Relaxed point defects in MgC20N2F28 (P-1)

Each is one defect in a periodic cell, named by the atoms that it adds and removes. Nearby atoms may have rearranged, and its site needn't be the most stable one. Unless it was free, the lattice is the bulk crystal's, which may come from another functional.

Ga in place of one C atom (C39F56GaMg2N4, charge -1), loosely relaxed in r2SCAN+rVV10:
102
Lattice="-4.0493 9.5132 -0.0533 -1.9193 -4.723 9.2583 7.2109 4.6154 9.0317" pbc="T T T"
F -0.667 3.607 1.278
C -1.315 4.779 1.39
N -3.443 8.418 1.533
C -2.721 7.225 1.582
C -2.551 4.829 2.011
C -3.248 6.025 2.083
C 1.289 1.096 2.351
C 0.5 -0.213 2.704
C -1.013 0.139 2.835
F 1.013 2.163 3.089
F -1.324 1.111 3.694
F -1.734 8.446 3.96
C -3.028 8.813 4.024
F -0.292 4.404 4.098
F -3.724 7.763 4.482
F 0.239 6.453 4.619
F 0.922 0.293 4.992
C -0.429 5.375 5.035
F -1.74 5.702 5.08
F 1.874 3.475 5.477
F -0.48 2.496 6.006
F 2.339 5.535 5.963
F -4.219 5.637 6.171
C 1.584 4.487 6.284
C 0.074 4.872 6.408
F 1.028 8.192 6.448
F -0.36 10.49 6.545
F -1.454 -1.307 6.561
F -2.782 1.024 6.639
F 4.57 3.665 6.621
C -0.728 3.568 6.762
F -2.047 3.783 6.772
C -0.207 8.168 6.979
C -0.905 9.363 7.034
N -0.013 5.77 7.517
C -0.741 6.963 7.459
F 1.998 4.089 7.569
C 1.884 -0.106 7.66
F 1.222 1.055 7.74
F -4.603 4.137 7.715
C 4.601 6.993 7.931
F 2.148 12.593 7.895
C -2.015 7.061 8.033
C 3.932 8.203 8.017
F -0.39 3.214 8.066
C -2.721 8.248 8.118
F 4.004 5.905 8.458
F -2.579 5.957 8.572
F 2.742 8.289 8.625
F 0.131 -1.23 8.785
Mg 7.11 4.56 9.051
Mg 0.686 4.791 9.123
F 1.067 10.881 9.346
F -1.527 1.144 9.444
F -2.813 3.508 9.709
F 3.706 3.502 9.681
C 3.917 1.197 10.048
C -2.686 1.208 10.113
C 3.127 2.341 10.172
C -3.376 2.403 10.237
F 1.834 6.222 10.178
F 0.556 8.484 10.195
F -0.974 -3.268 10.287
C -0.405 9.442 10.471
F 5.793 5.219 10.595
N 1.226 3.739 10.697
F -0.666 5.579 10.684
C 1.847 2.465 10.754
C 1.171 1.378 11.311
Ga 2.026 -0.275 11.439
F -3.375 5.654 11.526
C 2.05 5.876 11.517
F 3.357 5.616 11.612
F 4.138 8.316 11.556
F 2.747 10.618 11.681
F -0.119 1.619 11.752
C 1.174 4.599 11.824
C -0.31 5.068 11.954
F 5.455 3.69 12.125
F -1.149 4.064 12.192
F 1.788 6.976 12.223
F 1.58 -1.628 12.512
F -0.556 6.038 12.828
F 2.909 3.591 13.149
C 1.651 4.068 13.199
F 0.419 9.055 13.249
F 0.865 3.107 13.693
F 5.015 1.595 13.776
F 1.656 5.088 14.108
C 4.313 0.536 14.199
F 3.014 0.89 14.229
F 2.584 8.204 14.629
F 0.193 7.177 15.091
C 2.24 9.186 15.461
C 0.725 9.551 15.532
C -0.088 8.24 15.836
C 4.523 3.315 16.124
C 3.857 4.529 16.172
C 3.956 2.131 16.62
N 4.63 0.912 16.706
C 2.606 4.618 16.756
F 1.985 5.805 16.843

Ga in place of one C atom (C39F56GaMg2N4, charge +1), loosely relaxed in r2SCAN+rVV10:
102
Lattice="-4.0493 9.5132 -0.0533 -1.9193 -4.723 9.2583 7.2109 4.6154 9.0317" pbc="T T T"
F -0.631 3.625 1.376
C -1.287 4.794 1.442
C -2.697 7.248 1.528
N -3.403 8.45 1.463
C -2.587 4.839 1.92
C -3.276 6.041 1.947
C 1.316 1.1 2.378
C 0.503 -0.209 2.658
C -1.012 0.154 2.735
F 1.051 2.146 3.152
F -1.353 1.104 3.601
F -1.785 8.387 3.948
C -3.081 8.758 3.98
F -0.484 4.196 4.15
F -3.8 7.693 4.357
F 0.141 6.247 4.512
F 0.843 0.191 4.994
C -0.551 5.223 5.028
F -1.836 5.607 5.119
F 1.868 3.471 5.507
F -0.442 2.366 6.041
F 2.236 5.545 6.009
F -4.273 5.744 6.086
F 0.915 7.956 6.239
C 1.519 4.468 6.311
C -0.006 4.77 6.411
F -0.282 10.349 6.406
F 4.537 3.715 6.556
F -1.398 -1.225 6.755
F -2.759 1.103 6.841
C -0.754 3.432 6.763
F -2.07 3.613 6.762
C -0.258 8.028 6.873
C -0.845 9.278 6.982
F -4.612 4.126 7.513
N -0.201 5.637 7.533
C -0.814 6.874 7.466
F 1.926 4.085 7.611
C 2.061 -0.073 7.803
F 2.136 12.661 7.816
C 4.582 6.997 7.915
F 1.537 1.149 7.973
C 3.888 8.193 7.978
F -0.418 3.094 8.094
C -2.001 7.083 8.191
F 3.97 5.882 8.363
C -2.563 8.334 8.372
F 2.645 8.244 8.485
F -2.601 6.029 8.775
Mg 0.499 4.635 9.146
Mg -5.908 4.798 9.139
F 0.967 10.863 9.068
F 0.387 -1.02 9.188
F 3.662 3.366 9.677
F -1.343 1.191 9.775
F -2.688 3.537 9.839
F 0.462 8.412 9.826
C 3.969 1.128 9.926
F 1.68 6.133 10.032
C 3.173 2.268 10.227
F -0.913 -3.21 10.323
C -2.599 1.235 10.26
C -3.302 2.427 10.304
C -0.348 9.362 10.268
F 5.83 5.241 10.492
F -0.727 5.447 10.749
N 1.303 3.693 10.767
C 1.918 2.466 10.92
C 1.943 5.933 11.394
F 4.034 8.32 11.366
F 2.658 10.634 11.412
F 3.26 5.789 11.493
C 1.393 1.387 11.59
F -3.345 5.651 11.579
Ga 2.307 -0.328 11.675
C 1.195 4.627 11.85
F 5.442 3.693 11.981
C -0.316 4.949 12.017
F 1.566 7.058 12.002
F 0.206 1.518 12.166
F -1.057 3.873 12.24
F 1.76 -1.669 12.633
F -0.612 5.877 12.91
F 3.032 3.735 13.105
F 0.111 9.286 13.14
C 1.791 4.244 13.232
F 4.915 1.74 13.768
F 1.038 3.335 13.869
F 1.876 5.338 14.017
C 4.186 0.727 14.217
F 2.909 1.132 14.335
F 2.494 8.369 14.382
F 0.183 7.271 14.999
C 2.194 9.277 15.308
C 0.68 9.637 15.473
C -0.111 8.314 15.77
C 4.55 3.382 16.249
C 3.866 4.587 16.293
N 4.656 0.965 16.679
C 3.966 2.178 16.666
C 2.573 4.634 16.788
F 1.92 5.804 16.862

Ga in place of one C atom (C39F56GaMg2N4, atomic moments summing to 0.6 μB), loosely relaxed in r2SCAN+rVV10:
102
Lattice="-4.0493 9.5132 -0.0533 -1.9193 -4.723 9.2583 7.2109 4.6154 9.0317" pbc="T T T"
F -0.661 3.611 1.287
C -1.315 4.78 1.393
N -3.437 8.425 1.524
C -2.718 7.23 1.575
C -2.559 4.829 1.997
C -3.253 6.028 2.063
C 1.297 1.1 2.357
C 0.503 -0.209 2.698
C -1.01 0.151 2.818
F 1.033 2.169 3.101
F -1.323 1.127 3.668
F -1.741 8.443 3.96
C -3.036 8.808 4.021
F -0.281 4.402 4.099
F -3.734 7.755 4.466
F 0.235 6.453 4.62
F 0.911 0.282 4.996
C -0.435 5.372 5.034
F -1.744 5.693 5.072
F 1.871 3.471 5.506
F -0.491 2.498 6.016
F 2.331 5.536 5.971
F -4.222 5.634 6.141
C 1.573 4.492 6.3
C 0.063 4.873 6.412
F 1.005 8.188 6.421
F -0.369 10.494 6.532
F -1.441 -1.307 6.591
F 4.564 3.666 6.605
F -2.774 1.028 6.669
C -0.741 3.569 6.765
F -2.055 3.787 6.787
C -0.222 8.169 6.964
C -0.911 9.37 7.03
N -0.037 5.773 7.519
C -0.755 6.969 7.46
F 1.987 4.106 7.593
C 1.896 -0.085 7.693
F -4.601 4.128 7.681
F 1.252 1.087 7.798
C 4.6 6.98 7.926
F 2.143 12.597 7.88
C 3.931 8.189 8.014
F -0.393 3.217 8.078
C -2.016 7.077 8.066
C -2.703 8.275 8.175
F 4.003 5.887 8.447
F -2.582 5.977 8.605
F 2.735 8.271 8.616
F 0.172 -1.18 8.889
Mg 7.166 4.575 9.027
Mg 0.641 4.776 9.121
F 1.056 10.865 9.329
F -1.502 1.151 9.482
F 3.686 3.419 9.716
F -2.799 3.514 9.721
C 3.949 1.147 10.053
C -2.679 1.212 10.127
C 3.131 2.293 10.219
C -3.369 2.407 10.242
F 1.81 6.201 10.161
F 0.531 8.442 10.171
F -0.961 -3.253 10.296
C -0.379 9.402 10.447
F 5.8 5.214 10.572
N 1.245 3.727 10.707
F -0.673 5.555 10.685
C 1.83 2.459 10.797
C 1.167 1.374 11.336
Ga 2.074 -0.287 11.53
F -3.363 5.663 11.534
C 2.034 5.873 11.504
F 4.116 8.315 11.526
F 3.339 5.623 11.602
F 2.73 10.62 11.641
F -0.093 1.567 11.786
C 1.171 4.599 11.833
C -0.32 5.035 11.957
F 5.454 3.701 12.114
F -1.14 4.015 12.173
F 1.75 6.972 12.2
F 1.636 -1.609 12.586
F -0.582 5.993 12.836
F 2.914 3.586 13.135
C 1.66 4.075 13.207
F 0.4 9.079 13.206
F 0.873 3.108 13.696
F 4.999 1.61 13.768
F 1.672 5.089 14.107
C 4.307 0.548 14.187
F 2.998 0.891 14.197
F 2.573 8.203 14.591
F 0.187 7.177 15.075
C 2.239 9.182 15.429
C 0.721 9.55 15.513
C -0.09 8.24 15.821
C 4.529 3.315 16.138
C 3.863 4.53 16.189
C 3.956 2.126 16.616
N 4.638 0.91 16.688
C 2.606 4.61 16.765
F 1.98 5.795 16.855
